Relaxed structures from a DFT study of Al at the Σ9 (114)[1-10] symmetric tilt grain boundary in fcc Cu

They can include metastable forms and reference structures, such as a clean host or a free molecule. Learned potentials proposed many of the starting structures, and made any amorphous part.

A periodic cell (AlCu215), relaxed in r2SCAN with the first 32 atoms held:
216
Lattice="10.1135 0 0 5.0567 10.727 0 0 0 22.9923" pbc="T T T"
Cu 5.689 7.987 0.037
Cu 8.217 7.987 0.037
Cu 10.745 7.987 0.037
Cu 13.273 7.987 0.037
Cu 3.16 4.641 0.603
Cu 5.689 4.641 0.603
Cu 8.217 4.641 0.603
Cu 10.745 4.641 0.603
Cu 0.632 0.581 1.017
Cu 3.16 0.581 1.017
Cu 5.689 0.581 1.017
Cu 8.217 0.581 1.017
Cu 4.425 6.601 1.585
Cu 6.953 6.601 1.585
Cu 9.481 6.601 1.585
Cu 12.009 6.601 1.585
Cu 0.632 1.237 21.408
Cu 3.16 1.237 21.408
Cu 5.689 1.237 21.408
Cu 8.217 1.237 21.408
Cu 4.425 5.945 21.976
Cu 6.953 5.945 21.976
Cu 9.481 5.945 21.976
Cu 12.009 5.945 21.976
Cu 6.953 10.004 22.389
Cu 9.481 10.004 22.389
Cu 12.009 10.004 22.389
Cu 14.538 10.004 22.389
Cu 1.896 2.623 22.955
Cu 4.425 2.623 22.955
Cu 6.953 2.623 22.955
Cu 9.481 2.623 22.955
Cu 4.425 9.211 2.012
Cu 6.954 9.211 2.012
Cu 9.482 9.212 2.012
Cu 12.011 9.212 2.013
Cu 3.163 2.747 2.144
Cu 5.691 2.747 2.145
Cu 8.218 2.747 2.145
Cu 10.746 2.747 2.144
Cu 3.162 5.035 3.025
Cu 5.69 5.035 3.026
Cu 8.217 5.035 3.026
Cu 10.745 5.035 3.025
Cu 1.897 0.837 3.157
Cu 4.426 0.836 3.159
Cu 6.954 0.836 3.16
Cu 9.482 0.836 3.159
Cu 5.689 7.469 3.573
Cu 8.217 7.469 3.573
Cu 10.745 7.47 3.573
Cu 13.274 7.469 3.573
Cu 1.898 3.263 4.221
Cu 4.427 3.264 4.223
Cu 6.955 3.263 4.225
Cu 9.482 3.264 4.223
Cu 5.692 9.763 4.301
Cu 8.218 9.764 4.301
Cu 10.747 9.763 4.305
Cu 13.277 9.762 4.304
Cu 4.427 5.738 5.04
Cu 6.956 5.739 5.042
Cu 9.485 5.738 5.041
Cu 12.013 5.737 5.037
Cu 3.163 1.412 5.245
Cu 5.691 1.41 5.248
Cu 8.221 1.41 5.248
Cu 10.749 1.411 5.244
Cu 4.431 8.049 5.74
Cu 9.483 8.049 5.74
Cu 12.014 8.047 5.741
Cu 6.957 8.051 5.742
Cu 3.163 3.96 6.243
Cu 5.692 3.962 6.246
Cu 8.223 3.962 6.245
Cu 10.752 3.96 6.243
Cu 6.957 10.363 6.449
Cu 9.479 10.361 6.447
Cu 12.014 10.36 6.448
Cu 14.548 10.36 6.447
Cu 3.165 6.332 7.183
Cu 5.693 6.338 7.185
Cu 8.225 6.338 7.186
Cu 10.753 6.332 7.183
Cu 1.902 2.105 7.27
Cu 4.427 2.109 7.268
Cu 6.959 2.111 7.268
Cu 9.491 2.108 7.267
Cu 5.702 8.629 7.915
Cu 8.219 8.63 7.915
Cu 10.742 8.625 7.905
Cu 13.292 8.625 7.906
Cu 4.431 4.534 8.332
Cu 6.96 4.54 8.331
Cu 9.49 4.534 8.332
Cu 12.017 4.529 8.333
Cu 0.641 0.33 8.473
Cu 3.162 0.331 8.473
Cu 5.685 0.339 8.465
Cu 8.231 0.338 8.465
Cu 3.168 2.618 9.349
Cu 5.695 2.627 9.346
Cu 8.223 2.626 9.346
Cu 10.75 2.618 9.349
Cu 4.437 6.878 9.479
Cu 6.961 6.886 9.478
Cu 9.486 6.88 9.479
Cu 12.019 6.871 9.48
Cu 6.96 9.487 9.922
Cu 9.477 9.487 9.921
Al 12.016 9.474 9.92
Cu 14.556 9.485 9.92
Cu 3.169 4.788 10.475
Cu 5.699 4.789 10.473
Cu 8.223 4.789 10.473
Cu 10.753 4.789 10.474
Cu 0.64 0.73 10.9
Cu 3.161 0.73 10.9
Cu 5.685 0.737 10.901
Cu 8.23 0.736 10.901
Cu 6.959 2.75 11.53
Cu 1.901 2.751 11.53
Cu 4.428 2.755 11.528
Cu 9.489 2.755 11.529
Cu 5.7 8.083 11.465
Cu 8.221 8.083 11.465
Cu 10.745 8.071 11.477
Cu 13.289 8.071 11.476
Cu 4.438 6.064 12.111
Cu 6.961 6.068 12.11
Cu 9.484 6.065 12.111
Cu 12.018 6.061 12.116
Cu 6.957 10.133 12.51
Cu 9.482 10.133 12.511
Cu 12.013 10.134 12.516
Cu 14.545 10.132 12.512
Cu 3.166 4.114 13.094
Cu 5.694 4.113 13.092
Cu 8.222 4.113 13.093
Cu 10.751 4.114 13.095
Cu 3.166 1.508 13.507
Cu 5.695 1.508 13.505
Cu 8.222 1.508 13.506
Cu 10.75 1.508 13.508
Cu 4.435 7.97 13.649
Cu 6.96 7.971 13.649
Cu 9.485 7.97 13.65
Cu 12.017 7.967 13.654
Cu 4.429 5.684 14.532
Cu 6.958 5.684 14.532
Cu 9.488 5.684 14.532
Cu 12.015 5.682 14.536
Cu 5.695 9.887 14.655
Cu 8.221 9.887 14.655
Cu 10.749 9.885 14.655
Cu 13.28 9.885 14.655
Cu 1.902 3.25 15.082
Cu 4.431 3.251 15.081
Cu 6.958 3.252 15.081
Cu 9.486 3.251 15.081
Cu 5.695 7.46 15.727
Cu 8.222 7.46 15.727
Cu 10.75 7.459 15.728
Cu 13.28 7.459 15.728
Cu 1.9 0.959 15.805
Cu 4.428 0.959 15.803
Cu 6.956 0.958 15.802
Cu 9.485 0.958 15.803
Cu 3.166 4.985 16.548
Cu 5.693 4.987 16.547
Cu 8.222 4.986 16.547
Cu 10.749 4.985 16.548
Cu 4.428 9.315 16.745
Cu 6.956 9.315 16.746
Cu 9.483 9.315 16.744
Cu 12.012 9.315 16.744
Cu 3.163 2.675 17.249
Cu 5.691 2.676 17.248
Cu 8.219 2.675 17.248
Cu 10.748 2.675 17.249
Cu 4.427 6.766 17.749
Cu 6.956 6.766 17.749
Cu 9.484 6.766 17.749
Cu 12.012 6.766 17.748
Cu 5.689 0.366 17.949
Cu 8.217 0.365 17.949
Cu 0.632 0.365 17.95
Cu 3.161 0.366 17.95
Cu 4.427 4.393 18.691
Cu 6.955 4.394 18.69
Cu 9.483 4.393 18.691
Cu 12.012 4.393 18.691
Cu 5.688 8.621 18.769
Cu 8.217 8.621 18.769
Cu 10.745 8.621 18.768
Cu 13.273 8.622 18.768
Cu 1.895 2.1 19.417
Cu 4.424 2.1 19.418
Cu 6.952 2.1 19.417
Cu 9.48 2.1 19.417
Cu 3.16 6.195 19.835
Cu 5.689 6.195 19.835
Cu 8.217 6.195 19.836
Cu 10.746 6.195 19.835
Cu 6.951 10.396 19.966
Cu 9.48 10.396 19.966
Cu 12.008 10.396 19.966
Cu 14.536 10.396 19.966
Cu 4.422 8.108 20.847
Cu 6.951 8.108 20.847
Cu 9.48 8.108 20.847
Cu 12.008 8.108 20.847
Cu 3.162 3.846 20.981
Cu 5.69 3.846 20.981
Cu 8.218 3.846 20.981
Cu 10.747 3.846 20.981

A periodic cell (AlCu215), relaxed in r2SCAN with the first 32 atoms held:
216
Lattice="10.1135 0 0 5.0567 10.727 0 0 0 22.9923" pbc="T T T"
Cu 5.689 7.987 0.037
Cu 8.217 7.987 0.037
Cu 10.745 7.987 0.037
Cu 13.273 7.987 0.037
Cu 3.16 4.641 0.603
Cu 5.689 4.641 0.603
Cu 8.217 4.641 0.603
Cu 10.745 4.641 0.603
Cu 0.632 0.581 1.017
Cu 3.16 0.581 1.017
Cu 5.689 0.581 1.017
Cu 8.217 0.581 1.017
Cu 4.425 6.601 1.585
Cu 6.953 6.601 1.585
Cu 9.481 6.601 1.585
Cu 12.009 6.601 1.585
Cu 0.632 1.237 21.408
Cu 3.16 1.237 21.408
Cu 5.689 1.237 21.408
Cu 8.217 1.237 21.408
Cu 4.425 5.945 21.976
Cu 6.953 5.945 21.976
Cu 9.481 5.945 21.976
Cu 12.009 5.945 21.976
Cu 6.953 10.004 22.389
Cu 9.481 10.004 22.389
Cu 12.009 10.004 22.389
Cu 14.538 10.004 22.389
Cu 1.896 2.623 22.955
Cu 4.425 2.623 22.955
Cu 6.953 2.623 22.955
Cu 9.481 2.623 22.955
Cu 4.426 9.211 2.012
Cu 6.954 9.211 2.012
Cu 9.483 9.211 2.012
Cu 12.011 9.211 2.014
Cu 3.162 2.746 2.143
Cu 5.691 2.746 2.143
Cu 8.218 2.746 2.143
Cu 10.747 2.746 2.144
Cu 3.161 5.034 3.027
Cu 5.69 5.035 3.023
Cu 8.218 5.035 3.024
Cu 10.747 5.034 3.027
Cu 1.897 0.835 3.157
Cu 4.426 0.836 3.158
Cu 6.954 0.836 3.159
Cu 9.483 0.836 3.159
Cu 5.69 7.469 3.573
Cu 8.217 7.47 3.574
Cu 10.745 7.469 3.576
Cu 13.275 7.469 3.576
Cu 1.898 3.258 4.22
Cu 4.428 3.26 4.218
Cu 6.955 3.263 4.221
Cu 9.48 3.261 4.219
Cu 5.693 9.762 4.303
Cu 8.219 9.762 4.303
Cu 10.748 9.764 4.304
Cu 13.277 9.764 4.304
Cu 4.433 5.736 5.039
Cu 6.956 5.735 5.037
Cu 9.48 5.736 5.039
Cu 12.013 5.738 5.04
Cu 3.165 1.408 5.247
Cu 5.693 1.412 5.248
Cu 8.22 1.412 5.248
Cu 10.748 1.409 5.247
Cu 4.432 8.049 5.742
Cu 6.957 8.043 5.744
Cu 9.483 8.049 5.743
Cu 12.014 8.054 5.743
Cu 3.172 3.953 6.238
Cu 5.696 3.955 6.246
Cu 8.219 3.956 6.246
Cu 10.744 3.954 6.238
Cu 6.958 10.352 6.448
Cu 9.486 10.356 6.451
Cu 12.014 10.364 6.451
Cu 14.543 10.357 6.45
Cu 3.175 6.341 7.181
Cu 5.698 6.325 7.185
Cu 8.219 6.326 7.185
Cu 10.742 6.342 7.182
Cu 1.903 2.091 7.272
Cu 4.435 2.096 7.273
Cu 6.959 2.104 7.277
Cu 9.484 2.098 7.273
Cu 5.696 8.614 7.916
Cu 8.226 8.614 7.916
Cu 10.754 8.629 7.915
Cu 13.281 8.628 7.915
Cu 4.442 4.526 8.344
Cu 6.959 4.525 8.343
Cu 9.477 4.527 8.343
Al 12.016 4.534 8.353
Cu 0.639 0.316 8.469
Cu 3.166 0.316 8.469
Cu 5.695 0.327 8.472
Cu 8.224 0.327 8.472
Cu 3.179 2.594 9.363
Cu 5.699 2.609 9.361
Cu 8.218 2.61 9.361
Cu 10.738 2.595 9.363
Cu 4.434 6.875 9.493
Cu 6.96 6.868 9.487
Cu 9.486 6.877 9.492
Cu 12.017 6.895 9.498
Cu 6.961 9.473 9.909
Cu 9.491 9.479 9.911
Cu 12.018 9.484 9.913
Cu 14.544 9.478 9.911
Cu 3.178 4.759 10.51
Cu 5.701 4.767 10.495
Cu 8.222 4.768 10.494
Cu 10.745 4.761 10.509
Cu 0.639 0.701 10.897
Cu 3.165 0.7 10.896
Cu 5.694 0.708 10.895
Cu 8.224 0.709 10.895
Cu 1.902 2.714 11.549
Cu 9.485 2.718 11.549
Cu 5.697 8.108 11.47
Cu 8.225 8.108 11.47
Cu 10.753 8.108 11.471
Cu 13.281 8.107 11.471
Cu 4.433 2.716 11.55
Cu 6.959 2.718 11.551
Cu 4.436 6.09 12.104
Cu 6.961 6.088 12.102
Cu 9.487 6.09 12.104
Cu 12.019 6.089 12.105
Cu 6.958 10.143 12.526
Cu 9.487 10.145 12.525
Cu 12.015 10.145 12.523
Cu 14.542 10.145 12.524
Cu 3.166 4.122 13.083
Cu 5.694 4.125 13.082
Cu 8.223 4.124 13.081
Cu 10.752 4.122 13.083
Cu 3.166 1.51 13.523
Cu 5.694 1.51 13.524
Cu 8.222 1.51 13.523
Cu 10.75 1.509 13.523
Cu 4.432 7.98 13.651
Cu 6.96 7.978 13.65
Cu 9.489 7.98 13.651
Cu 12.017 7.98 13.652
Cu 4.43 5.69 14.525
Cu 6.959 5.69 14.526
Cu 9.488 5.689 14.525
Cu 12.015 5.689 14.527
Cu 5.694 9.889 14.665
Cu 8.222 9.89 14.665
Cu 10.751 9.891 14.665
Cu 13.279 9.891 14.665
Cu 1.902 3.257 15.077
Cu 4.431 3.257 15.076
Cu 6.959 3.258 15.076
Cu 9.486 3.257 15.076
Cu 5.694 7.462 15.726
Cu 8.223 7.462 15.727
Cu 10.751 7.463 15.727
Cu 13.279 7.463 15.726
Cu 1.9 0.964 15.81
Cu 4.428 0.964 15.81
Cu 6.957 0.965 15.81
Cu 9.486 0.964 15.81
Cu 3.165 4.99 16.542
Cu 5.693 4.99 16.542
Cu 8.222 4.99 16.542
Cu 10.75 4.99 16.542
Cu 4.427 9.316 16.75
Cu 6.955 9.316 16.75
Cu 9.484 9.317 16.75
Cu 12.012 9.317 16.75
Cu 3.163 2.681 17.248
Cu 5.692 2.681 17.248
Cu 8.22 2.68 17.248
Cu 10.748 2.68 17.248
Cu 4.427 6.768 17.748
Cu 6.955 6.768 17.748
Cu 9.484 6.768 17.748
Cu 12.012 6.768 17.748
Cu 0.633 0.369 17.953
Cu 3.161 0.37 17.952
Cu 5.69 0.37 17.952
Cu 8.218 0.369 17.953
Cu 4.426 4.396 18.688
Cu 6.955 4.396 18.687
Cu 9.483 4.396 18.688
Cu 12.012 4.396 18.688
Cu 5.688 8.622 18.771
Cu 8.217 8.622 18.771
Cu 10.745 8.622 18.772
Cu 13.273 8.621 18.772
Cu 1.896 2.103 19.417
Cu 4.425 2.103 19.418
Cu 6.953 2.103 19.417
Cu 9.482 2.103 19.418
Cu 3.16 6.196 19.835
Cu 5.689 6.196 19.835
Cu 8.217 6.196 19.835
Cu 10.745 6.196 19.835
Cu 6.952 10.396 19.967
Cu 9.48 10.397 19.967
Cu 12.009 10.396 19.967
Cu 14.537 10.396 19.967
Cu 4.423 8.108 20.848
Cu 6.951 8.109 20.848
Cu 9.479 8.109 20.848
Cu 12.008 8.108 20.848
Cu 3.161 3.848 20.981
Cu 5.69 3.848 20.98
Cu 8.218 3.848 20.98
Cu 10.747 3.847 20.98

A periodic cell (AlCu215), relaxed in r2SCAN with the first 32 atoms held:
216
Lattice="10.1135 0 0 5.0567 10.727 0 0 0 22.9923" pbc="T T T"
Cu 5.689 7.987 0.037
Cu 8.217 7.987 0.037
Cu 10.745 7.987 0.037
Cu 13.273 7.987 0.037
Cu 3.16 4.641 0.603
Cu 5.689 4.641 0.603
Cu 8.217 4.641 0.603
Cu 10.745 4.641 0.603
Cu 0.632 0.581 1.017
Cu 3.16 0.581 1.017
Cu 5.689 0.581 1.017
Cu 8.217 0.581 1.017
Cu 4.425 6.601 1.585
Cu 6.953 6.601 1.585
Cu 9.481 6.601 1.585
Cu 12.009 6.601 1.585
Cu 0.632 1.237 21.408
Cu 3.16 1.237 21.408
Cu 5.689 1.237 21.408
Cu 8.217 1.237 21.408
Cu 4.425 5.945 21.976
Cu 6.953 5.945 21.976
Cu 9.481 5.945 21.976
Cu 12.009 5.945 21.976
Cu 6.953 10.004 22.389
Cu 9.481 10.004 22.389
Cu 12.009 10.004 22.389
Cu 14.538 10.004 22.389
Cu 1.896 2.623 22.955
Cu 4.425 2.623 22.955
Cu 6.953 2.623 22.955
Cu 9.481 2.623 22.955
Cu 4.425 9.211 2.012
Cu 6.953 9.211 2.013
Cu 9.482 9.21 2.012
Cu 12.01 9.21 2.012
Cu 3.162 2.747 2.145
Cu 5.691 2.747 2.144
Cu 8.22 2.747 2.145
Cu 10.748 2.747 2.145
Cu 3.161 5.035 3.026
Cu 5.69 5.034 3.025
Cu 8.22 5.034 3.026
Cu 10.747 5.035 3.027
Cu 1.897 0.835 3.158
Cu 4.426 0.835 3.157
Cu 6.954 0.835 3.157
Cu 9.483 0.835 3.158
Cu 5.689 7.468 3.574
Cu 8.217 7.468 3.575
Cu 10.745 7.468 3.576
Cu 13.274 7.468 3.575
Cu 1.897 3.262 4.225
Cu 4.426 3.263 4.221
Cu 6.955 3.263 4.221
Cu 9.484 3.262 4.225
Cu 5.692 9.76 4.303
Cu 8.221 9.762 4.303
Cu 10.748 9.763 4.304
Cu 13.275 9.762 4.303
Cu 4.428 5.736 5.04
Cu 6.956 5.737 5.04
Cu 9.485 5.738 5.043
Cu 12.014 5.738 5.043
Cu 3.166 1.409 5.244
Cu 5.692 1.41 5.244
Cu 8.219 1.409 5.244
Cu 10.749 1.405 5.245
Cu 4.429 8.047 5.744
Cu 6.957 8.048 5.744
Cu 9.485 8.051 5.745
Cu 12.014 8.05 5.745
Cu 3.167 3.959 6.244
Cu 5.694 3.956 6.242
Cu 8.22 3.959 6.244
Cu 10.751 3.96 6.247
Cu 6.961 10.356 6.446
Cu 14.539 10.356 6.446
Cu 9.488 10.361 6.453
Cu 12.012 10.361 6.452
Cu 3.169 6.337 7.184
Cu 5.695 6.332 7.182
Cu 8.22 6.337 7.184
Cu 10.752 6.338 7.183
Cu 1.904 2.105 7.262
Cu 4.431 2.102 7.269
Cu 6.958 2.103 7.268
Cu 9.486 2.106 7.262
Cu 5.697 8.623 7.914
Cu 8.227 8.63 7.916
Cu 10.754 8.63 7.918
Cu 13.279 8.63 7.914
Cu 4.433 4.532 8.329
Cu 6.958 4.532 8.329
Cu 9.486 4.54 8.327
Cu 12.019 4.539 8.327
Cu 0.638 0.327 8.454
Cu 3.166 0.332 8.472
Cu 5.695 0.331 8.477
Cu 8.223 0.333 8.472
Cu 3.169 2.623 9.343
Cu 5.695 2.62 9.348
Cu 8.221 2.625 9.343
Cu 10.752 2.633 9.337
Cu 4.434 6.885 9.473
Cu 6.962 6.884 9.473
Cu 9.489 6.889 9.472
Cu 12.019 6.889 9.471
Cu 6.967 9.481 9.913
Cu 9.492 9.488 9.92
Cu 12.014 9.489 9.92
Cu 14.537 9.481 9.912
Cu 3.17 4.796 10.467
Cu 5.697 4.796 10.467
Cu 8.224 4.798 10.467
Cu 10.753 4.808 10.464
Al 0.636 0.729 10.904
Cu 3.185 0.732 10.905
Cu 5.693 0.733 10.901
Cu 8.201 0.733 10.905
Cu 1.908 2.775 11.52
Cu 4.434 2.761 11.527
Cu 6.955 2.762 11.527
Cu 9.481 2.776 11.52
Cu 5.696 8.085 11.459
Cu 8.228 8.082 11.458
Cu 10.753 8.079 11.456
Cu 13.277 8.082 11.458
Cu 4.433 6.071 12.106
Cu 6.96 6.071 12.106
Cu 9.488 6.069 12.109
Cu 12.019 6.068 12.109
Cu 6.971 10.126 12.517
Cu 9.492 10.128 12.511
Cu 12.006 10.128 12.511
Cu 14.528 10.126 12.517
Cu 3.168 4.12 13.095
Cu 5.694 4.122 13.093
Cu 8.22 4.121 13.095
Cu 10.751 4.122 13.096
Cu 3.168 1.512 13.508
Cu 5.695 1.511 13.506
Cu 8.221 1.513 13.507
Cu 10.751 1.51 13.517
Cu 4.432 7.967 13.646
Cu 6.961 7.967 13.645
Cu 9.489 7.971 13.644
Cu 12.017 7.971 13.644
Cu 4.431 5.686 14.534
Cu 6.958 5.686 14.533
Cu 9.486 5.688 14.533
Cu 12.016 5.688 14.534
Cu 5.694 9.882 14.657
Cu 8.226 9.886 14.659
Cu 10.75 9.887 14.657
Cu 13.276 9.886 14.659
Cu 1.903 3.252 15.079
Cu 4.432 3.253 15.081
Cu 6.958 3.253 15.081
Cu 9.487 3.252 15.079
Cu 5.695 7.463 15.726
Cu 8.223 7.464 15.725
Cu 10.751 7.464 15.724
Cu 13.28 7.463 15.725
Cu 1.9 0.959 15.803
Cu 4.429 0.961 15.805
Cu 6.957 0.961 15.805
Cu 9.485 0.959 15.803
Cu 3.165 4.987 16.546
Cu 5.694 4.988 16.548
Cu 8.222 4.987 16.546
Cu 10.75 4.988 16.546
Cu 4.427 9.316 16.747
Cu 6.956 9.316 16.747
Cu 9.485 9.316 16.749
Cu 12.012 9.316 16.748
Cu 3.163 2.677 17.248
Cu 5.692 2.678 17.25
Cu 8.221 2.677 17.248
Cu 10.749 2.677 17.247
Cu 4.427 6.767 17.747
Cu 6.956 6.768 17.747
Cu 9.484 6.769 17.747
Cu 12.012 6.768 17.746
Cu 0.632 0.367 17.95
Cu 3.161 0.368 17.95
Cu 5.69 0.368 17.951
Cu 8.218 0.367 17.95
Cu 4.426 4.394 18.69
Cu 6.955 4.395 18.69
Cu 9.483 4.395 18.689
Cu 12.011 4.395 18.689
Cu 5.689 8.621 18.769
Cu 8.217 8.622 18.77
Cu 10.746 8.622 18.771
Cu 13.274 8.622 18.77
Cu 1.896 2.101 19.417
Cu 4.424 2.101 19.418
Cu 6.953 2.101 19.418
Cu 9.481 2.102 19.417
Cu 3.16 6.196 19.835
Cu 5.689 6.196 19.835
Cu 8.218 6.196 19.835
Cu 10.746 6.196 19.834
Cu 6.951 10.396 19.966
Cu 9.48 10.396 19.966
Cu 12.009 10.396 19.966
Cu 14.537 10.396 19.966
Cu 4.424 8.108 20.847
Cu 6.951 8.109 20.847
Cu 9.48 8.108 20.848
Cu 12.009 8.108 20.848
Cu 3.16 3.847 20.98
Cu 5.689 3.847 20.98
Cu 8.218 3.847 20.98
Cu 10.746 3.847 20.98

A periodic cell (Cu216), relaxed in r2SCAN with the first 32 atoms held:
216
Lattice="10.1135 0 0 5.0567 10.727 0 0 0 22.9923" pbc="T T T"
Cu 5.689 7.987 0.037
Cu 8.217 7.987 0.037
Cu 10.745 7.987 0.037
Cu 13.273 7.987 0.037
Cu 3.16 4.641 0.603
Cu 5.689 4.641 0.603
Cu 8.217 4.641 0.603
Cu 10.745 4.641 0.603
Cu 0.632 0.581 1.017
Cu 3.16 0.581 1.017
Cu 5.689 0.581 1.017
Cu 8.217 0.581 1.017
Cu 4.425 6.601 1.585
Cu 6.953 6.601 1.585
Cu 9.481 6.601 1.585
Cu 12.009 6.601 1.585
Cu 0.632 1.237 21.408
Cu 3.16 1.237 21.408
Cu 5.689 1.237 21.408
Cu 8.217 1.237 21.408
Cu 4.425 5.945 21.976
Cu 6.953 5.945 21.976
Cu 9.481 5.945 21.976
Cu 12.009 5.945 21.976
Cu 6.953 10.004 22.389
Cu 9.481 10.004 22.389
Cu 12.009 10.004 22.389
Cu 14.538 10.004 22.389
Cu 1.896 2.623 22.955
Cu 4.425 2.623 22.955
Cu 6.953 2.623 22.955
Cu 9.481 2.623 22.955
Cu 4.425 9.21 2.014
Cu 6.953 9.21 2.014
Cu 9.482 9.21 2.014
Cu 12.01 9.21 2.014
Cu 3.162 2.746 2.146
Cu 5.691 2.746 2.146
Cu 8.219 2.746 2.146
Cu 10.747 2.746 2.146
Cu 3.162 5.034 3.027
Cu 5.69 5.034 3.027
Cu 8.219 5.034 3.027
Cu 10.747 5.034 3.027
Cu 1.897 0.833 3.16
Cu 4.426 0.833 3.159
Cu 6.954 0.833 3.16
Cu 9.483 0.833 3.16
Cu 5.689 7.466 3.578
Cu 8.217 7.466 3.578
Cu 10.746 7.466 3.578
Cu 13.274 7.466 3.578
Cu 1.898 3.26 4.224
Cu 4.426 3.26 4.224
Cu 6.955 3.26 4.224
Cu 9.483 3.26 4.224
Cu 5.691 9.759 4.307
Cu 8.22 9.758 4.307
Cu 10.748 9.759 4.307
Cu 13.277 9.759 4.307
Cu 4.428 5.733 5.045
Cu 6.957 5.732 5.045
Cu 9.485 5.733 5.045
Cu 12.013 5.733 5.045
Cu 3.164 1.406 5.248
Cu 5.693 1.406 5.248
Cu 8.221 1.406 5.248
Cu 10.749 1.406 5.248
Cu 4.429 8.043 5.749
Cu 6.957 8.043 5.749
Cu 9.486 8.043 5.749
Cu 12.014 8.044 5.749
Cu 3.165 3.953 6.248
Cu 5.693 3.953 6.248
Cu 8.222 3.953 6.248
Cu 10.75 3.953 6.248
Cu 6.958 10.354 6.453
Cu 9.486 10.354 6.453
Cu 12.015 10.354 6.453
Cu 14.543 10.354 6.453
Cu 3.166 6.328 7.19
Cu 5.695 6.328 7.19
Cu 8.223 6.328 7.19
Cu 10.751 6.328 7.19
Cu 1.903 2.098 7.272
Cu 4.431 2.098 7.272
Cu 6.959 2.098 7.272
Cu 9.488 2.098 7.272
Cu 5.697 8.621 7.92
Cu 8.226 8.621 7.92
Cu 10.754 8.621 7.92
Cu 13.283 8.621 7.92
Cu 4.432 4.526 8.335
Cu 6.96 4.526 8.336
Cu 9.488 4.525 8.336
Cu 12.017 4.526 8.336
Cu 0.639 0.325 8.471
Cu 3.168 0.325 8.471
Cu 5.696 0.325 8.471
Cu 8.224 0.325 8.471
Cu 3.167 2.613 9.35
Cu 5.695 2.613 9.35
Cu 8.223 2.613 9.35
Cu 10.752 2.613 9.35
Cu 4.432 6.877 9.482
Cu 6.961 6.877 9.482
Cu 9.489 6.877 9.482
Cu 12.018 6.876 9.482
Cu 6.962 9.486 9.914
Cu 9.49 9.485 9.914
Cu 12.018 9.485 9.914
Cu 14.547 9.485 9.914
Cu 3.169 4.779 10.478
Cu 5.698 4.779 10.478
Cu 8.226 4.779 10.478
Cu 10.754 4.779 10.478
Cu 0.638 0.719 10.895
Cu 3.167 0.719 10.895
Cu 5.695 0.719 10.895
Cu 8.224 0.719 10.895
Cu 1.903 2.736 11.532
Cu 4.431 2.736 11.532
Cu 6.959 2.736 11.532
Cu 9.488 2.736 11.532
Cu 5.697 8.098 11.461
Cu 8.225 8.097 11.461
Cu 10.754 8.097 11.461
Cu 13.282 8.097 11.461
Cu 4.434 6.08 12.099
Cu 6.962 6.08 12.099
Cu 9.49 6.08 12.099
Cu 12.019 6.08 12.099
Cu 6.958 10.14 12.513
Cu 9.486 10.139 12.512
Cu 12.014 10.14 12.512
Cu 14.543 10.14 12.513
Cu 3.167 4.121 13.08
Cu 5.696 4.121 13.081
Cu 8.224 4.121 13.081
Cu 10.753 4.121 13.08
Cu 3.165 1.511 13.509
Cu 5.694 1.511 13.509
Cu 8.222 1.511 13.509
Cu 10.75 1.511 13.509
Cu 4.432 7.975 13.642
Cu 6.961 7.976 13.643
Cu 9.489 7.975 13.643
Cu 12.018 7.976 13.643
Cu 4.432 5.688 14.523
Cu 6.961 5.688 14.523
Cu 9.489 5.688 14.523
Cu 12.017 5.688 14.523
Cu 5.694 9.889 14.655
Cu 8.222 9.889 14.655
Cu 10.751 9.889 14.655
Cu 13.279 9.889 14.655
Cu 1.903 3.256 15.073
Cu 4.431 3.256 15.073
Cu 6.96 3.256 15.073
Cu 9.488 3.256 15.073
Cu 5.695 7.462 15.721
Cu 8.223 7.462 15.721
Cu 10.752 7.462 15.721
Cu 13.28 7.462 15.721
Cu 1.9 0.962 15.802
Cu 4.428 0.963 15.802
Cu 6.956 0.962 15.802
Cu 9.485 0.962 15.802
Cu 3.166 4.99 16.54
Cu 5.695 4.99 16.54
Cu 8.223 4.989 16.54
Cu 10.752 4.99 16.54
Cu 4.428 9.316 16.744
Cu 6.956 9.317 16.744
Cu 9.484 9.316 16.744
Cu 12.013 9.317 16.744
Cu 3.164 2.679 17.244
Cu 5.692 2.679 17.244
Cu 8.221 2.679 17.244
Cu 10.749 2.679 17.244
Cu 4.428 6.769 17.745
Cu 6.957 6.769 17.745
Cu 9.485 6.769 17.744
Cu 12.013 6.769 17.745
Cu 0.633 0.369 17.948
Cu 3.161 0.369 17.948
Cu 5.689 0.369 17.948
Cu 8.218 0.369 17.948
Cu 4.428 4.396 18.686
Cu 6.956 4.396 18.686
Cu 9.484 4.396 18.686
Cu 12.013 4.396 18.686
Cu 5.689 8.623 18.768
Cu 8.217 8.623 18.768
Cu 10.746 8.623 18.768
Cu 13.274 8.623 18.768
Cu 1.896 2.102 19.415
Cu 4.425 2.102 19.415
Cu 6.953 2.103 19.415
Cu 9.481 2.103 19.415
Cu 3.162 6.196 19.834
Cu 5.69 6.196 19.834
Cu 8.218 6.196 19.833
Cu 10.746 6.196 19.834
Cu 6.952 10.397 19.965
Cu 9.48 10.397 19.965
Cu 12.009 10.397 19.965
Cu 14.537 10.397 19.965
Cu 4.424 8.109 20.846
Cu 6.952 8.109 20.846
Cu 9.481 8.109 20.846
Cu 12.009 8.109 20.846
Cu 3.161 3.847 20.979
Cu 5.69 3.847 20.979
Cu 8.218 3.847 20.979
Cu 10.746 3.847 20.979
